Relaxed point defects in In2WO6 (P212121)

Each is one defect in a periodic cell, named by the atoms that it adds and removes. Nearby atoms may have rearranged, and its site needn't be the most stable one. Unless it was free, the lattice is the bulk crystal's, which may come from another functional.

One O vacancy (In32O95W16), loosely relaxed in r2SCAN:
143
Lattice="9.6609 0 0 4.8304 -8.9219 0 0 0 -20.5362" pbc="T T T"
O 10.99 -4.706 -20.289
O 6.116 -4.632 -20.273
O 10.751 -7.604 -20.165
O 5.915 -1.393 -20.057
O 1.15 -1.229 -20.068
In 6.903 -6.718 -19.35
In 9.669 -3.458 -19.276
In 4.833 -3.287 -19.276
W 4.834 -0.021 -19.307
In 12.077 -6.328 -19.196
W 9.566 -0.188 -19.23
O 8.608 -1.575 -18.559
O 3.805 -1.479 -18.612
O 8.567 -7.663 -18.357
O 13.505 -7.618 -18.37
O 8.322 -4.703 -18.262
O 3.514 -4.649 -18.253
O 5.894 -8.769 -17.724
O 10.749 -8.752 -17.715
O 6.157 -3.128 -17.581
O 11.005 -3.096 -17.62
O 6.144 -5.915 -17.444
O 10.968 -5.839 -17.432
In 2.426 -1.29 -17.022
In 7.157 -1.348 -16.937
W 7.263 -4.523 -16.773
W 2.431 -4.435 -16.687
In 9.631 -7.252 -16.451
In 4.796 -7.269 -16.397
O 3.491 -2.971 -16.083
O 8.295 -2.997 -16.083
O 8.3 -8.82 -15.723
O 13.096 -8.834 -15.727
O 3.475 -5.711 -15.73
O 8.325 -5.718 -15.726
O 6.129 -4.406 -15.144
O 10.972 -4.36 -15.132
O 1.295 -1.239 -15.112
O 6.082 -1.227 -15.054
O 6.114 -7.438 -14.741
O 10.947 -7.407 -14.749
In 4.832 -2.846 -14.402
In 9.616 -2.792 -14.425
W 7.209 -8.898 -14.137
W 12.01 -8.864 -14.124
In 7.184 -5.724 -13.821
In 12.022 -5.716 -13.787
O 3.483 -1.392 -13.431
O 8.303 -1.364 -13.425
O 8.268 -7.554 -13.25
O 13.107 -7.543 -13.254
O 3.734 -4.303 -13.095
O 8.555 -4.3 -13.105
O 1.29 -0.2 -12.567
O 5.878 -3.211 -12.496
O 10.693 -3.205 -12.524
O 6.119 -0.167 -12.549
O 5.843 -5.954 -12.196
O 10.66 -5.953 -12.197
In 2.402 -1.888 -11.644
In 7.238 -1.87 -11.643
In 4.814 -7.765 -11.543
In 9.615 -7.755 -11.525
W 4.814 -4.508 -11.499
W 9.623 -4.496 -11.522
O 3.723 -5.871 -10.774
O 8.549 -5.862 -10.772
O 3.742 -3.142 -10.653
O 8.567 -3.137 -10.657
O 8.351 -0.198 -10.555
O 3.518 -0.217 -10.548
O 5.935 -4.259 -9.982
O 10.77 -4.246 -10.006
O 1.336 -1.328 -9.871
O 6.184 -1.327 -9.867
O 6.145 -7.513 -9.765
O 10.973 -7.508 -9.76
W 7.212 -8.872 -9.023
W 12.061 -8.858 -9.028
In 7.252 -5.599 -8.987
In 12.066 -5.598 -9.01
In 4.82 -2.56 -8.896
In 9.656 -2.59 -8.891
O 8.275 -7.426 -8.355
O 13.104 -7.415 -8.34
O 3.734 -4.265 -7.973
O 8.569 -4.257 -7.96
O 3.471 -1.235 -8.018
O 8.331 -1.219 -8.023
O 6.171 -0.157 -7.438
O 1.333 -0.147 -7.426
O 5.893 -5.824 -7.295
O 10.73 -5.815 -7.298
O 5.935 -3.072 -7.134
O 10.761 -3.067 -7.116
In 9.646 -7.63 -6.767
In 4.81 -7.634 -6.734
W 4.823 -4.478 -6.412
W 9.667 -4.486 -6.377
In 7.291 -1.655 -6.149
In 2.423 -1.649 -6.115
O 3.752 -5.95 -5.784
O 8.581 -5.953 -5.794
O 3.764 -3.21 -5.446
O 8.586 -3.213 -5.426
O 3.78 -0.073 -5.429
O 8.594 -0.055 -5.379
O 5.954 -7.669 -4.808
O 10.799 -7.669 -4.835
O 5.944 -4.551 -4.843
O 10.765 -4.552 -4.825
O 5.981 -1.473 -4.475
O 1.123 -1.475 -4.427
In 7.27 -6.108 -4.104
In 12.127 -6.148 -4.104
W 4.902 -0.01 -3.876
W 4.877 -8.894 -3.809
In 4.931 -3.174 -3.534
In 9.701 -3.152 -3.493
O 8.602 -7.537 -3.139
O 13.508 -7.504 -3.024
O 3.842 -1.376 -2.993
O 3.519 -4.582 -2.866
O 8.636 -1.331 -2.931
O 8.378 -4.624 -2.793
O 6.011 -8.73 -2.253
O 10.795 -8.694 -2.295
O 11.057 -5.716 -2.255
O 6.217 -5.696 -2.214
O 6.275 -2.96 -1.935
O 11.072 -2.978 -1.892
In 9.664 -6.996 -1.369
W 2.502 -4.438 -1.277
In 2.5 -1.186 -1.325
In 7.243 -1.152 -1.283
W 7.29 -4.422 -1.191
In 5.055 -7.097 -1.138
O 3.541 -3.053 -0.509
O 8.382 -3.043 -0.455
O 3.527 -5.8 -0.421
O 8.529 -8.692 -0.29
O 8.294 -5.802 -0.328
O 13.382 -8.727 -0.223

One O vacancy (In32O95W16, charge -2), loosely relaxed in r2SCAN:
143
Lattice="9.6609 0 0 4.8304 -8.9219 0 0 0 -20.5362" pbc="T T T"
O 10.975 -4.742 -20.312
O 6.103 -4.648 -20.276
O 10.764 -7.623 -20.18
O 1.111 -1.374 -20.052
O 5.914 -1.406 -20.053
In 6.914 -6.741 -19.351
In 9.722 -3.376 -19.314
In 4.834 -3.296 -19.271
W 9.599 -0.134 -19.258
W 4.841 -0.032 -19.304
In 12.073 -6.334 -19.188
O 3.794 -1.485 -18.623
O 8.629 -1.543 -18.571
O 8.581 -7.647 -18.351
O 13.467 -7.6 -18.313
O 8.364 -4.661 -18.265
O 3.517 -4.644 -18.247
O 10.738 -8.762 -17.707
O 5.931 -8.725 -17.744
O 6.174 -3.116 -17.587
O 11.016 -3.077 -17.571
O 6.169 -5.897 -17.463
O 10.969 -5.834 -17.427
In 2.433 -1.267 -17.024
In 7.208 -1.33 -16.967
W 7.296 -4.501 -16.8
W 2.425 -4.413 -16.687
In 9.639 -7.238 -16.458
In 4.793 -7.23 -16.408
O 8.317 -2.981 -16.078
O 3.507 -2.943 -16.078
O 8.313 -8.808 -15.715
O 13.125 -8.833 -15.711
O 3.491 -5.691 -15.697
O 8.334 -5.71 -15.729
O 6.146 -4.398 -15.152
O 10.973 -4.363 -15.114
O 1.302 -1.23 -15.111
O 6.109 -1.232 -15.072
O 10.951 -7.411 -14.752
O 6.114 -7.433 -14.747
In 4.847 -2.846 -14.416
In 9.628 -2.788 -14.42
W 7.215 -8.891 -14.138
W 12.021 -8.867 -14.135
In 7.18 -5.716 -13.836
In 12.033 -5.718 -13.793
O 3.494 -1.384 -13.428
O 8.315 -1.367 -13.412
O 8.269 -7.539 -13.246
O 13.107 -7.544 -13.242
O 3.728 -4.287 -13.086
O 8.556 -4.302 -13.101
O 1.296 -0.197 -12.564
O 6.119 -0.178 -12.555
O 5.882 -3.208 -12.506
O 10.693 -3.196 -12.526
O 5.848 -5.954 -12.2
O 10.672 -5.953 -12.196
In 2.402 -1.889 -11.646
In 7.234 -1.869 -11.643
In 4.816 -7.766 -11.546
In 9.626 -7.759 -11.534
W 4.811 -4.509 -11.503
W 9.62 -4.503 -11.524
O 3.725 -5.872 -10.772
O 8.552 -5.867 -10.766
O 8.56 -3.134 -10.651
O 3.739 -3.132 -10.646
O 3.521 -0.213 -10.543
O 8.353 -0.196 -10.546
O 5.931 -4.252 -9.982
O 10.765 -4.239 -10.003
O 1.332 -1.324 -9.878
O 6.178 -1.325 -9.874
O 6.144 -7.507 -9.767
O 10.972 -7.502 -9.764
W 7.215 -8.865 -9.025
W 12.059 -8.852 -9.027
In 7.245 -5.596 -8.992
In 12.059 -5.595 -9.015
In 4.819 -2.555 -8.9
In 9.65 -2.58 -8.898
O 8.276 -7.418 -8.35
O 13.1 -7.406 -8.336
O 3.726 -4.262 -7.973
O 8.56 -4.252 -7.963
O 3.47 -1.24 -8.012
O 8.329 -1.221 -8.013
O 6.164 -0.157 -7.437
O 1.332 -0.148 -7.428
O 5.882 -5.829 -7.3
O 10.717 -5.82 -7.301
O 5.93 -3.071 -7.14
O 10.755 -3.068 -7.127
In 9.636 -7.638 -6.754
In 4.803 -7.644 -6.732
W 4.815 -4.482 -6.415
W 9.656 -4.488 -6.385
In 2.416 -1.654 -6.121
In 7.28 -1.653 -6.145
O 3.744 -5.958 -5.785
O 8.567 -5.954 -5.793
O 3.754 -3.213 -5.444
O 8.576 -3.214 -5.428
O 3.76 -0.076 -5.426
O 8.589 -0.061 -5.382
O 5.941 -4.544 -4.856
O 5.95 -7.675 -4.814
O 10.781 -7.682 -4.841
O 10.76 -4.549 -4.837
O 5.962 -1.486 -4.475
O 1.116 -1.488 -4.437
In 12.107 -6.165 -4.111
In 7.258 -6.11 -4.099
W 4.875 -0.025 -3.858
W 4.876 -8.9 -3.803
In 4.912 -3.191 -3.527
In 9.696 -3.163 -3.496
O 8.591 -7.535 -3.135
O 13.498 -7.517 -3.035
O 3.82 -1.377 -2.975
O 3.502 -4.605 -2.885
O 8.631 -1.339 -2.941
O 8.364 -4.626 -2.801
O 6.011 -8.741 -2.256
O 10.787 -8.693 -2.302
O 11.04 -5.734 -2.277
O 6.19 -5.697 -2.247
O 6.245 -2.95 -1.936
O 11.058 -2.99 -1.896
In 9.657 -6.992 -1.358
W 2.494 -4.454 -1.279
In 2.467 -1.21 -1.274
In 7.241 -1.144 -1.279
W 7.279 -4.412 -1.19
In 5.062 -7.086 -1.143
O 3.534 -3.076 -0.504
O 8.352 -3.041 -0.487
O 3.524 -5.82 -0.421
O 8.518 -8.698 -0.283
O 8.27 -5.823 -0.329
O 13.386 -8.709 -0.242

One O vacancy (In32O95W16, charge -1, atomic moments summing to 0.9 μB), loosely relaxed in r2SCAN:
143
Lattice="9.6609 0 0 4.8304 -8.9219 0 0 0 -20.5362" pbc="T T T"
O 10.983 -4.74 -20.284
O 6.105 -4.627 -20.282
O 10.754 -7.612 -20.16
O 1.109 -1.477 -20.047
O 5.922 -1.398 -20.05
In 6.882 -6.766 -19.359
In 4.838 -3.285 -19.265
In 9.74 -3.325 -19.324
W 9.631 -0.109 -19.28
W 4.842 -0.025 -19.296
In 12.086 -6.343 -19.169
O 3.802 -1.485 -18.621
O 8.649 -1.549 -18.579
O 8.572 -7.652 -18.36
O 13.422 -7.61 -18.26
O 8.398 -4.622 -18.259
O 3.516 -4.634 -18.24
O 5.951 -8.716 -17.753
O 10.725 -8.759 -17.698
O 6.183 -3.105 -17.587
O 6.182 -5.877 -17.467
O 11.019 -3.088 -17.549
O 10.98 -5.829 -17.403
In 2.426 -1.268 -17.034
In 7.247 -1.309 -16.997
W 7.308 -4.488 -16.811
W 2.432 -4.416 -16.679
In 4.8 -7.233 -16.427
In 9.636 -7.238 -16.45
O 8.313 -2.973 -16.068
O 3.504 -2.947 -16.074
O 8.313 -8.813 -15.72
O 13.141 -8.832 -15.69
O 3.501 -5.682 -15.699
O 8.34 -5.704 -15.735
O 6.156 -4.385 -15.148
O 10.984 -4.358 -15.102
O 1.304 -1.231 -15.108
O 6.124 -1.229 -15.088
O 6.119 -7.435 -14.758
O 10.954 -7.413 -14.745
In 4.859 -2.841 -14.426
In 9.626 -2.787 -14.421
W 7.214 -8.889 -14.148
W 12.024 -8.874 -14.145
In 7.183 -5.712 -13.85
In 12.042 -5.723 -13.792
O 3.497 -1.378 -13.432
O 8.316 -1.367 -13.404
O 8.27 -7.538 -13.257
O 13.107 -7.545 -13.239
O 3.736 -4.288 -13.091
O 8.562 -4.303 -13.1
O 1.301 -0.192 -12.567
O 6.122 -0.181 -12.554
O 5.884 -3.213 -12.5
O 10.697 -3.201 -12.514
O 5.846 -5.952 -12.205
O 10.673 -5.95 -12.196
In 2.413 -1.882 -11.655
In 4.811 -7.767 -11.552
In 7.236 -1.866 -11.644
In 9.625 -7.758 -11.548
W 4.818 -4.509 -11.51
W 9.626 -4.5 -11.525
O 3.727 -5.87 -10.771
O 8.556 -5.869 -10.768
O 3.743 -3.139 -10.653
O 8.563 -3.141 -10.656
O 3.522 -0.209 -10.548
O 8.357 -0.2 -10.543
O 5.938 -4.254 -9.986
O 10.768 -4.242 -10.001
O 1.339 -1.326 -9.877
O 6.178 -1.323 -9.867
O 6.144 -7.51 -9.77
O 10.974 -7.507 -9.766
W 7.213 -8.868 -9.028
W 12.056 -8.855 -9.024
In 7.248 -5.6 -8.991
In 12.061 -5.597 -9.01
In 4.817 -2.566 -8.898
In 9.65 -2.583 -8.897
O 8.272 -7.423 -8.346
O 13.101 -7.413 -8.336
O 3.724 -4.262 -7.971
O 8.56 -4.255 -7.968
O 3.472 -1.232 -8.019
O 8.321 -1.222 -8.02
O 1.327 -0.151 -7.435
O 6.161 -0.156 -7.437
O 5.882 -5.824 -7.297
O 10.715 -5.822 -7.3
O 5.923 -3.072 -7.133
O 10.752 -3.072 -7.127
In 4.806 -7.64 -6.726
In 9.634 -7.639 -6.743
W 4.813 -4.479 -6.404
W 9.654 -4.489 -6.38
In 2.412 -1.658 -6.122
In 7.275 -1.65 -6.139
O 3.74 -5.954 -5.783
O 8.563 -5.952 -5.795
O 3.748 -3.217 -5.439
O 8.572 -3.217 -5.434
O 3.757 -0.086 -5.421
O 8.591 -0.066 -5.391
O 5.951 -7.676 -4.812
O 10.769 -7.685 -4.824
O 10.756 -4.556 -4.836
O 5.931 -4.547 -4.844
O 5.947 -1.489 -4.475
O 1.106 -1.496 -4.443
In 12.102 -6.168 -4.106
In 7.256 -6.112 -4.096
W 4.875 -8.91 -3.809
W 4.864 -0.035 -3.846
In 4.901 -3.187 -3.511
In 9.686 -3.17 -3.497
O 8.585 -7.543 -3.129
O 13.485 -7.527 -3.047
O 3.805 -1.376 -2.957
O 3.507 -4.618 -2.862
O 8.628 -1.345 -2.943
O 8.362 -4.635 -2.806
O 6.004 -8.747 -2.263
O 10.785 -8.713 -2.293
O 11.047 -5.743 -2.254
O 6.192 -5.695 -2.231
O 6.261 -2.956 -1.943
O 11.067 -3.011 -1.911
In 9.654 -7.011 -1.354
W 2.488 -4.457 -1.264
In 7.252 -1.151 -1.268
In 5.035 -7.093 -1.16
W 7.284 -4.42 -1.185
In 2.439 -1.218 -1.232
O 3.534 -3.081 -0.504
O 8.359 -3.044 -0.506
O 3.533 -5.802 -0.409
O 8.525 -8.706 -0.279
O 13.395 -8.7 -0.261
O 8.279 -5.809 -0.339

One interstitial H atom (HIn32O96W16, charge +1), loosely relaxed in r2SCAN:
145
Lattice="9.6609 0 0 4.8304 -8.9219 0 0 0 -20.5362" pbc="T T T"
O 6.127 -4.661 -20.269
O 10.96 -4.65 -20.263
O 5.92 -7.593 -20.148
O 10.751 -7.595 -20.145
O 1.106 -1.405 -20.025
O 5.939 -1.403 -20.032
In 4.846 -3.306 -19.262
In 9.669 -3.302 -19.261
W 0.024 -0.042 -19.293
W 4.866 -0.045 -19.285
In 7.256 -6.338 -19.164
In 12.083 -6.33 -19.167
O 3.811 -1.49 -18.622
O 8.635 -1.487 -18.624
O 8.609 -7.674 -18.3
O 13.434 -7.672 -18.306
O 3.52 -4.649 -18.248
O 8.349 -4.649 -18.247
O 10.752 -8.755 -17.701
O 5.918 -8.75 -17.708
O 6.192 -3.087 -17.56
O 11.021 -3.086 -17.56
O 6.16 -5.834 -17.399
O 10.992 -5.835 -17.397
In 2.445 -1.269 -17.028
In 7.277 -1.275 -17.023
W 2.439 -4.419 -16.672
W 7.269 -4.423 -16.671
In 4.824 -7.241 -16.419
In 9.654 -7.242 -16.413
O 3.518 -2.955 -16.075
O 8.349 -2.956 -16.076
O 8.327 -8.826 -15.703
O 13.16 -8.825 -15.702
O 3.514 -5.688 -15.712
O 8.343 -5.688 -15.711
O 6.167 -4.361 -15.098
O 10.997 -4.362 -15.101
O 1.32 -1.236 -15.099
O 6.156 -1.238 -15.093
O 6.138 -7.424 -14.734
O 10.972 -7.425 -14.731
In 4.834 -2.786 -14.398
In 9.662 -2.786 -14.402
W 7.212 -8.891 -14.143
W 12.051 -8.89 -14.143
In 7.222 -5.742 -13.792
In 12.057 -5.74 -13.796
O 3.509 -1.377 -13.411
O 8.342 -1.373 -13.404
O 8.297 -7.554 -13.251
O 13.129 -7.555 -13.242
O 3.741 -4.294 -13.095
O 8.567 -4.291 -13.099
O 1.316 -0.204 -12.558
O 6.146 -0.2 -12.556
O 5.873 -3.21 -12.491
O 10.707 -3.213 -12.503
O 5.854 -5.962 -12.19
O 10.692 -5.947 -12.191
In 2.428 -1.901 -11.656
In 4.814 -7.786 -11.551
In 9.652 -7.773 -11.57
In 7.248 -1.882 -11.647
W 4.811 -4.52 -11.521
W 9.64 -4.508 -11.526
O 3.725 -5.886 -10.781
O 8.564 -5.895 -10.801
O 3.733 -3.172 -10.64
O 8.556 -3.161 -10.65
O 3.548 -0.226 -10.556
O 8.362 -0.214 -10.524
O 5.933 -4.277 -9.98
O 10.738 -4.249 -9.975
O 1.353 -1.357 -9.877
O 6.191 -1.349 -9.852
O 6.145 -7.551 -9.772
O 10.972 -7.52 -9.775
W 7.244 -8.911 -9.058
In 7.247 -5.671 -9.077
W 12.04 -8.867 -9.032
In 12.057 -5.602 -9.047
In 4.833 -2.609 -8.902
In 9.616 -2.574 -8.9
O 8.26 -7.442 -8.35
O 13.071 -7.398 -8.322
O 3.732 -4.261 -7.956
O 3.506 -1.258 -8.035
O 8.327 -1.194 -7.994
O 8.363 -4.192 -7.923
H 7.006 -3.602 -7.505
O 1.356 -0.202 -7.451
O 10.626 -5.773 -7.367
O 6.148 -0.157 -7.432
O 5.855 -5.827 -7.311
O 6.115 -3.139 -7.191
O 10.717 -3.089 -7.138
In 4.818 -7.721 -6.797
In 9.619 -7.634 -6.756
W 4.711 -4.636 -6.365
W 9.631 -4.479 -6.362
In 2.42 -1.664 -6.166
In 7.266 -1.559 -6.083
O 3.646 -5.994 -5.778
O 8.545 -5.946 -5.796
O 3.832 -3.174 -5.536
O 8.554 -3.194 -5.442
O 3.738 -0.084 -5.431
O 8.585 -0.034 -5.41
O 5.925 -7.67 -4.861
O 5.875 -4.583 -4.856
O 10.739 -7.686 -4.847
O 10.732 -4.557 -4.835
O 1.1 -1.496 -4.483
O 5.919 -1.499 -4.459
In 7.237 -6.132 -4.109
In 12.016 -6.19 -4.035
W 4.826 -0.033 -3.856
W 0.061 -0.013 -3.845
In 4.866 -3.191 -3.516
In 9.674 -3.162 -3.493
O 8.567 -7.54 -3.132
O 13.429 -7.53 -3.119
O 3.771 -1.369 -2.975
O 8.617 -1.335 -2.977
O 3.456 -4.599 -2.864
O 8.317 -4.607 -2.844
O 5.978 -8.702 -2.306
O 10.772 -8.702 -2.312
O 6.174 -5.678 -2.252
O 10.985 -5.687 -2.219
O 6.227 -2.941 -1.928
O 11.052 -2.938 -1.917
In 4.849 -7.016 -1.351
In 9.655 -7.039 -1.351
In 7.254 -1.121 -1.266
W 2.43 -4.386 -1.233
W 7.266 -4.39 -1.236
In 2.436 -1.139 -1.237
O 3.526 -3.042 -0.511
O 8.35 -3.036 -0.515
O 3.489 -5.759 -0.403
O 8.317 -5.764 -0.397
O 8.562 -8.701 -0.278
O 13.398 -8.7 -0.29

One interstitial H atom (HIn32O96W16, charge -1), loosely relaxed in r2SCAN:
145
Lattice="9.6609 0 0 4.8304 -8.9219 0 0 0 -20.5362" pbc="T T T"
O 6.133 -4.659 -20.269
O 10.964 -4.692 -20.251
O 5.899 -7.609 -20.153
O 10.749 -7.638 -20.122
O 6.106 -1.481 -19.991
O 1.083 -1.434 -20.002
H 6.972 -1.574 -19.474
In 4.824 -3.337 -19.259
In 9.671 -3.321 -19.265
W 9.665 -0.052 -19.317
W 9.627 -8.879 -19.178
In 7.202 -6.304 -19.181
In 12.081 -6.346 -19.155
O 8.485 -1.514 -18.699
O 3.84 -1.497 -18.629
O 13.412 -7.699 -18.283
O 8.577 -7.629 -18.277
O 3.525 -4.673 -18.23
O 8.337 -4.653 -18.241
O 5.875 -8.803 -17.694
O 10.742 -8.77 -17.635
O 11.019 -3.098 -17.561
O 6.193 -3.078 -17.548
O 10.983 -5.85 -17.388
O 6.151 -5.838 -17.386
In 2.43 -1.293 -17.011
In 7.307 -1.254 -16.934
W 2.432 -4.436 -16.652
W 7.263 -4.415 -16.664
In 4.821 -7.253 -16.41
In 9.663 -7.228 -16.336
O 3.513 -2.957 -16.064
O 8.37 -2.95 -16.064
O 8.306 -8.818 -15.715
O 3.512 -5.699 -15.691
O 8.328 -5.678 -15.69
O 13.173 -8.806 -15.649
O 10.981 -4.376 -15.092
O 6.162 -4.344 -15.087
O 1.321 -1.244 -15.088
O 6.155 -1.221 -15.056
O 6.133 -7.41 -14.727
O 10.978 -7.405 -14.676
In 4.832 -2.772 -14.382
In 9.666 -2.779 -14.368
W 7.21 -8.877 -14.131
W 12.053 -8.875 -14.078
In 7.212 -5.724 -13.772
In 12.058 -5.723 -13.758
O 3.512 -1.358 -13.399
O 8.344 -1.367 -13.367
O 8.304 -7.538 -13.246
O 13.131 -7.537 -13.194
O 3.743 -4.278 -13.089
O 8.571 -4.287 -13.081
O 1.301 -0.19 -12.558
O 5.885 -3.207 -12.499
O 10.724 -3.217 -12.501
O 6.135 -0.197 -12.526
O 5.852 -5.951 -12.177
O 10.687 -5.956 -12.168
In 2.414 -1.881 -11.641
In 7.242 -1.894 -11.618
In 4.826 -7.774 -11.514
In 9.637 -7.767 -11.53
W 4.809 -4.504 -11.5
W 9.639 -4.512 -11.495
O 3.725 -5.863 -10.766
O 8.551 -5.871 -10.769
O 3.744 -3.137 -10.643
O 8.576 -3.143 -10.634
O 3.518 -0.209 -10.546
O 8.353 -0.211 -10.533
O 5.941 -4.243 -9.981
O 10.767 -4.247 -9.977
O 1.331 -1.319 -9.889
O 6.161 -1.324 -9.873
O 6.139 -7.505 -9.754
O 10.966 -7.509 -9.752
W 7.223 -8.87 -9.031
W 12.047 -8.868 -9.024
In 7.231 -5.606 -9.001
In 12.064 -5.605 -9.002
In 4.829 -2.579 -8.89
In 9.659 -2.566 -8.893
O 8.266 -7.418 -8.349
O 13.097 -7.418 -8.347
O 3.721 -4.265 -7.967
O 8.553 -4.268 -7.97
O 3.483 -1.24 -8.028
O 8.307 -1.243 -8.021
O 1.327 -0.181 -7.441
O 6.16 -0.173 -7.432
O 5.882 -5.836 -7.297
O 10.716 -5.835 -7.3
O 5.92 -3.088 -7.123
O 10.753 -3.091 -7.136
In 4.805 -7.656 -6.769
In 9.636 -7.651 -6.769
W 4.805 -4.506 -6.4
W 9.635 -4.505 -6.41
In 2.428 -1.691 -6.164
In 7.263 -1.679 -6.145
O 3.734 -5.973 -5.794
O 8.56 -5.972 -5.807
O 3.734 -3.235 -5.434
O 8.575 -3.236 -5.438
O 3.738 -0.096 -5.447
O 8.596 -0.098 -5.442
O 5.942 -7.688 -4.843
O 10.751 -7.696 -4.847
O 5.917 -4.559 -4.836
O 10.751 -4.574 -4.838
O 1.131 -1.515 -4.477
O 5.931 -1.506 -4.474
In 12.066 -6.163 -4.119
In 7.249 -6.132 -4.126
W 0.063 -0.042 -3.884
W 4.841 -0.044 -3.89
In 4.851 -3.202 -3.515
In 9.715 -3.204 -3.524
O 8.571 -7.555 -3.147
O 13.407 -7.571 -3.143
O 3.781 -1.379 -2.981
O 8.631 -1.396 -3.021
O 3.493 -4.647 -2.83
O 8.343 -4.636 -2.842
O 5.95 -8.743 -2.297
O 10.77 -8.716 -2.318
O 6.189 -5.711 -2.251
O 11.015 -5.734 -2.228
O 6.239 -2.96 -1.951
O 11.054 -2.971 -1.907
In 9.66 -7.082 -1.36
In 4.835 -7.042 -1.388
In 7.277 -1.134 -1.391
W 7.285 -4.414 -1.254
In 2.44 -1.163 -1.256
W 2.435 -4.431 -1.235
O 3.524 -3.071 -0.497
O 8.358 -3.058 -0.523
O 3.5 -5.801 -0.376
O 8.33 -5.797 -0.39
O 8.599 -8.773 -0.302
O 13.386 -8.735 -0.32

One interstitial H atom (HIn32O96W16, atomic moments summing to 1 μB), loosely relaxed in r2SCAN:
145
Lattice="9.6609 0 0 4.8304 -8.9219 0 0 0 -20.5362" pbc="T T T"
O 6.138 -4.667 -20.261
O 10.958 -4.681 -20.244
O 5.882 -7.604 -20.132
O 10.754 -7.642 -20.117
O 6.12 -1.502 -20.015
O 1.078 -1.431 -19.996
H 6.958 -1.574 -19.495
In 4.827 -3.33 -19.266
In 9.669 -3.307 -19.257
W 9.671 -0.049 -19.31
W 9.638 -8.888 -19.177
In 7.225 -6.305 -19.176
In 12.073 -6.347 -19.156
O 8.499 -1.496 -18.685
O 3.847 -1.503 -18.625
O 13.42 -7.699 -18.292
O 8.566 -7.621 -18.255
O 3.525 -4.669 -18.233
O 8.348 -4.644 -18.234
O 5.878 -8.815 -17.699
O 10.745 -8.736 -17.594
O 11.022 -3.093 -17.56
O 6.19 -3.083 -17.55
O 6.157 -5.839 -17.384
O 10.987 -5.828 -17.388
In 2.448 -1.296 -17.017
In 7.285 -1.249 -16.945
W 2.436 -4.435 -16.657
W 7.26 -4.409 -16.666
In 4.822 -7.252 -16.413
In 9.66 -7.229 -16.351
O 3.52 -2.959 -16.068
O 8.354 -2.944 -16.061
O 8.305 -8.829 -15.7
O 13.171 -8.807 -15.652
O 3.513 -5.695 -15.697
O 8.334 -5.672 -15.691
O 10.993 -4.367 -15.092
O 6.162 -4.349 -15.092
O 1.318 -1.241 -15.088
O 6.153 -1.222 -15.048
O 6.138 -7.413 -14.732
O 10.983 -7.406 -14.685
In 4.829 -2.777 -14.384
In 9.664 -2.783 -14.379
W 7.206 -8.881 -14.131
W 12.054 -8.874 -14.086
In 7.217 -5.727 -13.776
In 12.059 -5.724 -13.762
O 3.506 -1.364 -13.401
O 8.343 -1.366 -13.378
O 8.297 -7.545 -13.243
O 13.132 -7.538 -13.202
O 3.745 -4.282 -13.091
O 8.574 -4.287 -13.088
O 1.301 -0.192 -12.557
O 5.884 -3.21 -12.498
O 10.717 -3.213 -12.497
O 6.138 -0.188 -12.528
O 5.848 -5.952 -12.186
O 10.68 -5.952 -12.178
In 2.417 -1.879 -11.642
In 7.244 -1.89 -11.627
In 4.822 -7.773 -11.521
In 9.634 -7.764 -11.534
W 4.811 -4.506 -11.501
W 9.641 -4.507 -11.5
O 3.726 -5.865 -10.767
O 8.553 -5.869 -10.771
O 3.746 -3.142 -10.649
O 8.575 -3.146 -10.642
O 3.519 -0.206 -10.548
O 8.355 -0.213 -10.536
O 5.945 -4.248 -9.986
O 10.771 -4.247 -9.984
O 1.337 -1.322 -9.881
O 6.166 -1.327 -9.873
O 6.141 -7.51 -9.758
O 10.968 -7.513 -9.761
W 7.221 -8.873 -9.028
W 12.046 -8.871 -9.027
In 7.233 -5.61 -9.001
In 12.065 -5.607 -9.003
In 4.829 -2.585 -8.891
In 9.656 -2.572 -8.893
O 8.265 -7.425 -8.349
O 13.092 -7.423 -8.347
O 3.723 -4.27 -7.969
O 8.553 -4.269 -7.972
O 3.478 -1.242 -8.036
O 8.306 -1.239 -8.025
O 1.327 -0.173 -7.441
O 6.158 -0.174 -7.439
O 5.882 -5.838 -7.296
O 10.716 -5.831 -7.3
O 5.917 -3.091 -7.123
O 10.75 -3.089 -7.132
In 4.799 -7.654 -6.763
In 9.638 -7.648 -6.765
W 4.804 -4.509 -6.399
W 9.635 -4.503 -6.406
In 2.429 -1.689 -6.16
In 7.258 -1.677 -6.142
O 3.731 -5.972 -5.793
O 8.559 -5.966 -5.806
O 3.744 -0.1 -5.455
O 3.733 -3.24 -5.437
O 8.576 -3.233 -5.439
O 8.597 -0.101 -5.436
O 5.942 -7.688 -4.835
O 10.753 -7.697 -4.849
O 5.914 -4.565 -4.832
O 10.745 -4.573 -4.832
O 1.126 -1.51 -4.474
O 5.932 -1.513 -4.476
In 12.061 -6.163 -4.112
In 7.252 -6.132 -4.12
W 0.067 -0.038 -3.881
W 4.842 -0.048 -3.89
In 4.848 -3.204 -3.513
In 9.711 -3.201 -3.515
O 8.574 -7.558 -3.156
O 13.409 -7.57 -3.143
O 3.782 -1.382 -2.993
O 8.633 -1.392 -3.009
O 3.49 -4.649 -2.823
O 8.34 -4.633 -2.836
O 5.941 -8.744 -2.29
O 10.777 -8.723 -2.328
O 6.196 -5.719 -2.236
O 11.006 -5.739 -2.211
O 6.236 -2.976 -1.943
O 11.067 -2.967 -1.91
In 4.827 -7.041 -1.384
In 7.274 -1.138 -1.386
In 9.646 -7.107 -1.346
W 2.423 -4.433 -1.233
W 7.286 -4.415 -1.249
In 2.459 -1.156 -1.25
O 3.523 -3.078 -0.499
O 8.366 -3.065 -0.519
O 3.499 -5.793 -0.377
O 8.33 -5.787 -0.391
O 8.567 -8.742 -0.33
O 13.386 -8.736 -0.306
